Relaxed structures: P63/mmc Zn(0001) on Pm-3m TiRu(110)

12 cells of Zn(0001) on 5 of TiRu(110), with [1-210] along [1-1-2]; the film is strained by −2.8% and −4.8% in the plane and +8.2% along its normal. The learned potential PET-MAD placed the film on the substrate, for up to three pairs of terminations. DFT then relaxed up to 6 Å on each side of the interface, with the rest of the substrate held and the rest of the film rigid, and the same atoms of each slab alone.

The interface (Ru30Ti30Zn60), relaxed in r2SCAN+rVV10:
120
Lattice="-6.1272 4.3326 0 -3.0636 -8.6652 0 0 0 38.4" pbc="T T F"
Ti -6.122 -6.498 7.428
Ti -3.058 -6.498 7.428
Ti -6.122 -2.166 7.428
Ti -3.058 -2.166 7.428
Ti -6.122 2.167 7.428
Ru -7.65 -4.335 7.594
Ru -4.587 -4.335 7.594
Ru -7.65 -0.003 7.594
Ru -4.587 -0.003 7.594
Ru -1.523 -0.003 7.594
Ru -4.593 -6.5 9.623
Ti -9.187 -4.333 9.556
Ti -6.123 -4.333 9.556
Ti -3.059 -4.333 9.556
Ru -7.657 -2.167 9.623
Ru -4.593 -2.167 9.623
Ru -1.529 -2.167 9.623
Ti -6.123 -0.001 9.556
Ti -3.059 -0.001 9.556
Ru -4.593 2.165 9.623
Ti -3.065 -6.5 11.768
Ru -7.658 -4.333 11.793
Ru -4.594 -4.333 11.793
Ti -6.129 -2.167 11.768
Ti -3.065 -2.167 11.768
Ru -7.658 -0.001 11.793
Ru -4.594 0 11.793
Ru -1.531 -0.001 11.793
Ti -6.129 2.166 11.768
Ti -3.065 2.166 11.768
Ru -4.603 -6.509 13.925
Ti -6.137 -4.335 13.931
Ti -3.059 -4.332 13.93
Ru -7.661 -2.169 13.92
Ru -4.594 -2.159 13.925
Ru -1.531 -2.16 13.937
Ti -6.126 0.016 13.945
Ti -3.067 -0.002 13.935
Ti -0.007 -0.02 13.945
Ru -4.601 2.157 13.938
Ru -4.599 -4.335 16.041
Ti -3.071 -6.529 16.083
Ru -7.677 -4.358 16.082
Ru -1.526 -4.316 16.082
Ti -6.127 -2.137 16.084
Ti -3.062 -2.142 16.095
Ru -4.609 -0.003 16.133
Ru -1.53 -0.002 16.131
Ti -3.073 2.138 16.093
Ti -6.13 2.159 16.201
Ti -6.162 -4.361 18.136
Ti -3.039 -4.31 18.144
Ru -7.671 -2.176 18.082
Ru -4.573 -6.445 18.164
Ru -4.645 -2.227 18.171
Ru -1.555 -2.155 18.247
Ti -3.075 0.004 18.28
Ru -4.593 2.141 18.267
Ti -3.06 -8.588 18.535
Ti -6.157 -0.093 18.558
Zn -2.616 -5.903 20.327
Zn -6.575 -2.775 20.327
Zn -4.582 -4.315 20.372
Zn -6.126 2.151 20.389
Zn -6.924 -5.363 20.544
Zn -2.248 -3.331 20.544
Zn -4.886 -6.961 20.631
Zn -4.288 -1.697 20.624
Zn -1.964 -0.762 20.606
Zn -4.13 0.762 20.702
Zn -8.899 -3.955 21.404
Zn -6.398 -0.372 21.42
Zn -6.02 -4.171 22.728
Zn -1.307 -2.051 22.835
Zn -3.913 -5.67 22.91
Zn -3.674 -3.143 22.929
Zn -3.412 -0.613 23.021
Zn -3.179 1.951 22.953
Zn -8.012 -2.729 23.488
Zn -5.687 -1.75 23.528
Zn -5.435 0.853 23.505
Zn -5.17 3.36 23.53
Zn -1.698 -4.528 23.582
Zn -1.204 0.469 23.595
Zn -4.798 -6.834 25.842
Zn -2.501 -5.75 25.842
Zn -6.841 -5.39 25.842
Zn -4.543 -4.306 25.842
Zn -8.883 -3.945 25.842
Zn -2.245 -3.223 25.842
Zn -6.585 -2.862 25.842
Zn -4.288 -1.779 25.842
Zn -1.99 -0.696 25.842
Zn -6.33 -0.335 25.842
Zn -4.032 0.748 25.842
Zn -6.075 2.193 25.842
Zn -3.946 -5.635 28.395
Zn -1.649 -4.552 28.395
Zn -5.989 -4.191 28.395
Zn -3.691 -3.108 28.395
Zn -8.031 -2.747 28.395
Zn -1.393 -2.025 28.395
Zn -5.733 -1.664 28.395
Zn -3.436 -0.581 28.395
Zn -1.138 0.502 28.395
Zn -5.478 0.863 28.395
Zn -3.18 1.946 28.395
Zn -5.223 3.391 28.395
Zn -4.797 -6.835 30.949
Zn -2.499 -5.752 30.949
Zn -6.84 -5.391 30.949
Zn -4.542 -4.308 30.949
Zn -8.882 -3.947 30.949
Zn -2.244 -3.224 30.949
Zn -6.584 -2.864 30.949
Zn -4.287 -1.78 30.949
Zn -1.989 -0.697 30.949
Zn -6.329 -0.336 30.949
Zn -4.031 0.747 30.949
Zn -6.074 2.191 30.949

The strained slab of P63/mmc Zn(0001) alone (Zn60), relaxed in r2SCAN+rVV10:
60
Lattice="-6.1272 4.3326 0 -3.0636 -8.6652 0 0 0 24" pbc="T T F"
Zn -4.751 -6.9 7.059
Zn -2.453 -5.817 7.06
Zn -6.793 -5.456 7.06
Zn -4.495 -4.373 7.06
Zn -8.836 -4.011 7.058
Zn -2.198 -3.289 7.061
Zn -6.538 -2.928 7.058
Zn -4.24 -1.845 7.061
Zn -1.942 -0.762 7.058
Zn -6.283 -0.401 7.056
Zn -3.985 0.682 7.059
Zn -6.027 2.126 7.06
Zn -3.945 -5.691 9.588
Zn -1.647 -4.608 9.59
Zn -5.987 -4.247 9.589
Zn -3.69 -3.164 9.586
Zn -8.03 -2.803 9.586
Zn -1.392 -2.081 9.587
Zn -5.732 -1.72 9.587
Zn -3.434 -0.636 9.588
Zn -1.137 0.447 9.588
Zn -5.477 0.808 9.589
Zn -3.179 1.891 9.586
Zn -5.221 3.335 9.587
Zn -4.793 -6.869 12.006
Zn -2.496 -5.786 12.006
Zn -6.836 -5.425 12.006
Zn -4.538 -4.342 12.006
Zn -8.878 -3.981 12.006
Zn -2.24 -3.258 12.006
Zn -6.581 -2.897 12.006
Zn -4.283 -1.814 12.006
Zn -1.985 -0.731 12.006
Zn -6.325 -0.37 12.006
Zn -4.028 0.713 12.006
Zn -6.07 2.157 12.006
Zn -3.942 -5.671 14.558
Zn -1.644 -4.588 14.558
Zn -5.984 -4.226 14.558
Zn -3.686 -3.143 14.558
Zn -8.026 -2.782 14.558
Zn -1.389 -2.06 14.558
Zn -5.729 -1.699 14.558
Zn -3.431 -0.616 14.558
Zn -1.133 0.467 14.558
Zn -5.473 0.828 14.558
Zn -3.176 1.911 14.558
Zn -5.218 3.356 14.558
Zn -4.792 -6.87 17.112
Zn -2.495 -5.787 17.112
Zn -6.835 -5.426 17.112
Zn -4.537 -4.343 17.112
Zn -8.877 -3.982 17.112
Zn -2.239 -3.26 17.112
Zn -6.579 -2.899 17.112
Zn -4.282 -1.815 17.112
Zn -1.984 -0.732 17.112
Zn -6.324 -0.371 17.112
Zn -4.026 0.712 17.112
Zn -6.069 2.156 17.112
